Relaxed crystal structures

Mg2Ir5GaB2 (P4/mbm), relaxed in r2SCAN:
{"group": "P4/mbm", "cell": {"a": 9.399, "c": 2.926}, "sites": [["Mg", "4g", 0.1762, 0.6762, 0], ["Ir", "2c", 0, 0.5, 0.5], ["Ir", "8j", 0.0717, 0.2147, 0.5], ["Ga", "2a", 0, 0, 0], ["B", "4g", 0.3742, 0.8742, 0]]}

MgNi3B2 (P6422), relaxed in r2SCAN:
{"group": "P6_422", "cell": {"a": 4.843, "c": 8.693}, "sites": [["Mg", "3a", 0, 0, 0], ["Ni", "3d", 0.5, 0, 0.5], ["Ni", "6f", 0.5, 0, 0.2076], ["B", "6i", 0.3868, 0.7736, 0]]}

Mg4Ir7As6 (Im-3m), relaxed in r2SCAN:
{"group": "Im-3m", "cell": {"a": 8.116}, "sites": [["Mg", "8c", 0.25, 0.25, 0.25], ["Ir", "2a", 0, 0, 0], ["Ir", "12d", 0.25, 0, 0.5], ["As", "12e", 0.3145, 0, 0]]}

Mg4Ir7Ge6 (Im-3m), relaxed in r2SCAN:
{"group": "Im-3m", "cell": {"a": 8.094}, "sites": [["Mg", "8c", 0.25, 0.25, 0.25], ["Ir", "2a", 0, 0, 0], ["Ir", "12d", 0.25, 0, 0.5], ["Ge", "12e", 0.3095, 0, 0]]}

YbMgAu (Pnma), relaxed in r2SCAN:
{"group": "Pnma", "cell": {"a": 7.271, "b": 4.344, "c": 8.634}, "sites": [["Yb", "4c", 0.0379, 0.25, 0.1744], ["Mg", "4c", 0.1369, 0.25, 0.5597], ["Au", "4c", 0.2591, 0.25, 0.8713]]}

Mg3Ir3Si8 (F-43m), relaxed in r2SCAN:
{"group": "F-43m", "cell": {"a": 12.202}, "sites": [["Mg", "4a", 0, 0, 0], ["Mg", "4c", 0.25, 0.25, 0.25], ["Mg", "16e", 0.6495, 0.6495, 0.6495], ["Ir", "24f", 0.2552, 0, 0], ["Si", "16e", 0.4265, 0.4265, 0.4265], ["Si", "48h", 0.18, 0.18, 0.0302]]}

Mg2ReIr4B2As (P4/mbm), relaxed in r2SCAN:
{"group": "P4/mbm", "cell": {"a": 9.455, "c": 2.942}, "sites": [["Mg", "4g", 0.1773, 0.6773, 0], ["Re", "2c", 0, 0.5, 0.5], ["Ir", "8j", 0.0754, 0.2128, 0.5], ["B", "4g", 0.3786, 0.8786, 0], ["As", "2a", 0, 0, 0]]}

Mg2Rh5GeB2 (P4/mbm), relaxed in r2SCAN:
{"group": "P4/mbm", "cell": {"a": 9.331, "c": 2.909}, "sites": [["Mg", "4g", 0.1746, 0.6746, 0], ["Rh", "2c", 0, 0.5, 0.5], ["Rh", "8j", 0.0726, 0.2131, 0.5], ["Ge", "2a", 0, 0, 0], ["B", "4g", 0.375, 0.875, 0]]}

Mg2Ir5BeB2 (P4/mbm), relaxed in r2SCAN:
{"group": "P4/mbm", "cell": {"a": 9.21, "c": 2.879}, "sites": [["Mg", "4g", 0.1758, 0.6758, 0], ["Ir", "2c", 0, 0.5, 0.5], ["Ir", "8j", 0.0699, 0.2064, 0.5], ["Be", "2a", 0, 0, 0], ["B", "4g", 0.37, 0.87, 0]]}
